Relaxed surfaces of Fe6Ge2Si (P-62m)

Miller indices refer to the conventional cell with roughly a = 6.5 Å, c = 3.0 Å. A slab's termination, or an adsorbate's site, needn't be the most stable one. Unless it was free, the lattice is the bulk crystal's, which may come from another functional.

A (10-10) slab (12 Fe, 4 Ge and 2 Si atoms, net moment 26.2 μB), relaxed in RPBE:
18
Lattice="3.0788 0 0 0 6.5274 0 0 0 24.132" pbc="T T F"
Ge 0 6.473 7.115
Fe 1.539 1.957 7.276
Fe 0 4.081 7.734
Fe 1.539 5.819 9.13
Fe 0 1.548 9.194
Si 1.539 3.327 9.271
Fe 0 4.131 10.776
Ge 0 0.001 11.07
Fe 1.539 2.037 11.421
Fe 1.539 5.301 12.711
Ge 0 3.264 13.062
Fe 0 0.867 13.356
Si 1.539 0.064 14.861
Fe 0 4.812 14.938
Fe 1.539 2.555 15.002
Fe 0 0.818 16.398
Fe 1.539 5.221 16.856
Ge 0 3.209 17.017

A (10-10) slab with C added as an adsorbate (1 C, 24 Fe, 8 Ge and 4 Si atoms, net moment 51.2 μB), relaxed in RPBE with the first 18 atoms held:
37
Lattice="6.1576 0 0 0 6.5274 0 0 0 24.132" pbc="T T F"
Ge 0 6.473 5.865
Ge 3.079 6.473 5.865
Fe 1.539 1.957 6.026
Fe 4.618 1.957 6.026
Fe 0 4.081 6.484
Fe 3.079 4.081 6.484
Fe 0 1.548 7.944
Fe 3.079 1.548 7.944
Fe 1.539 5.819 7.88
Fe 4.618 5.819 7.88
Si 1.539 3.327 8.021
Si 4.618 3.327 8.021
Fe 0 4.131 9.526
Fe 3.079 4.131 9.526
Ge 0 0.001 9.82
Ge 3.079 0.001 9.82
Fe 1.539 2.037 10.171
Fe 4.618 2.037 10.171
Fe 1.539 5.286 11.449
Fe 4.618 5.321 11.484
Ge 3.091 3.274 11.8
Ge 6.145 3.274 11.8
Fe 3.092 0.872 12.12
Fe 6.144 0.872 12.12
Si 1.539 0.02 13.56
Si 4.618 0.093 13.668
Fe 1.539 2.594 13.709
Fe 4.618 2.571 13.74
Fe 3.101 4.809 13.687
Fe 6.135 4.809 13.687
Fe 0.1 0.832 15.202
Fe 2.979 0.832 15.202
Fe 1.539 5.16 15.643
Fe 4.618 5.206 15.605
Ge 3.102 3.195 15.782
Ge 6.135 3.195 15.782
C 1.539 0.35 16.262

A (10-10) slab with C added as an adsorbate (1 C, 24 Fe, 8 Ge and 4 Si atoms, net moment 50.3 μB), relaxed in RPBE with the first 18 atoms held:
37
Lattice="6.1576 0 0 0 6.5274 0 0 0 24.132" pbc="T T F"
Ge 0 6.473 5.865
Ge 3.079 6.473 5.865
Fe 1.539 1.957 6.026
Fe 4.618 1.957 6.026
Fe 0 4.081 6.484
Fe 3.079 4.081 6.484
Fe 0 1.548 7.944
Fe 3.079 1.548 7.944
Fe 1.539 5.819 7.88
Fe 4.618 5.819 7.88
Si 1.539 3.327 8.021
Si 4.618 3.327 8.021
Fe 0 4.131 9.526
Fe 3.079 4.131 9.526
Ge 0 0.001 9.82
Ge 3.079 0.001 9.82
Fe 1.539 2.037 10.171
Fe 4.618 2.037 10.171
Fe 1.543 5.313 11.499
Fe 4.615 5.313 11.499
Ge 0 3.27 11.782
Ge 3.079 3.285 11.789
Fe 0 0.882 12.125
Fe 3.079 0.872 12.117
Si 1.543 0.086 13.648
Si 4.615 0.086 13.648
Fe 0 4.815 13.637
Fe 1.573 2.61 13.696
Fe 4.585 2.61 13.696
Fe 3.079 4.847 13.685
Fe 0 0.895 15.125
Fe 3.079 0.96 15.144
Ge 0 3.174 15.677
Fe 1.377 5.273 15.69
Fe 4.78 5.273 15.69
Ge 3.079 3.352 15.769
C 0 6.274 16.447

A (10-10) slab with O added as an adsorbate (24 Fe, 8 Ge, 1 O and 4 Si atoms, net moment 52.1 μB), relaxed in RPBE with the first 18 atoms held:
37
Lattice="6.1576 0 0 0 6.5274 0 0 0 24.132" pbc="T T F"
Ge 0 6.473 5.865
Ge 3.079 6.473 5.865
Fe 1.539 1.957 6.026
Fe 4.618 1.957 6.026
Fe 0 4.081 6.484
Fe 3.079 4.081 6.484
Fe 0 1.548 7.944
Fe 3.079 1.548 7.944
Fe 1.539 5.819 7.88
Fe 4.618 5.819 7.88
Si 1.539 3.327 8.021
Si 4.618 3.327 8.021
Fe 0 4.131 9.526
Fe 3.079 4.131 9.526
Ge 0 0.001 9.82
Ge 3.079 0.001 9.82
Fe 1.539 2.037 10.171
Fe 4.618 2.037 10.171
Fe 1.541 5.306 11.484
Fe 4.617 5.306 11.484
Ge 0.001 3.269 11.782
Ge 3.079 3.284 11.802
Fe 0.001 0.88 12.125
Fe 3.078 0.872 12.104
Si 1.546 0.072 13.626
Si 4.613 0.073 13.624
Fe 1.547 2.587 13.706
Fe 4.612 2.586 13.707
Fe 3.08 4.84 13.699
Fe 6.157 4.797 13.66
Fe 0.002 0.806 15.134
Fe 3.08 0.942 15.12
Ge 0.002 3.11 15.739
Fe 1.454 5.267 15.676
Fe 4.704 5.271 15.675
Ge 3.079 3.335 15.774
O 0.001 6.163 16.573

A (10-10) slab (24 Fe, 8 Ge and 4 Si atoms, net moment 52.7 μB), relaxed in RPBE with the first 18 atoms held:
36
Lattice="6.1576 0 0 0 6.5274 0 0 0 24.132" pbc="T T F"
Ge 0 6.473 5.865
Ge 3.079 6.473 5.865
Fe 1.539 1.957 6.026
Fe 4.618 1.957 6.026
Fe 0 4.081 6.484
Fe 3.079 4.081 6.484
Fe 0 1.548 7.944
Fe 3.079 1.548 7.944
Fe 1.539 5.819 7.88
Fe 4.618 5.819 7.88
Si 1.539 3.327 8.021
Si 4.618 3.327 8.021
Fe 0 4.131 9.526
Fe 3.079 4.131 9.526
Ge 0 0.001 9.82
Ge 3.079 0.001 9.82
Fe 1.539 2.037 10.171
Fe 4.618 2.037 10.171
Fe 1.539 5.302 11.462
Fe 4.618 5.301 11.462
Ge 0 3.268 11.813
Ge 3.079 3.269 11.812
Fe 0.001 0.869 12.105
Fe 3.079 0.871 12.102
Si 1.544 0.071 13.61
Si 4.615 0.071 13.609
Fe 0.001 4.822 13.688
Fe 3.079 4.818 13.689
Fe 1.541 2.563 13.753
Fe 4.617 2.563 13.753
Fe 0.001 0.828 15.139
Fe 3.079 0.837 15.149
Fe 1.527 5.234 15.608
Fe 4.632 5.235 15.608
Ge 0 3.211 15.767
Ge 3.079 3.231 15.769
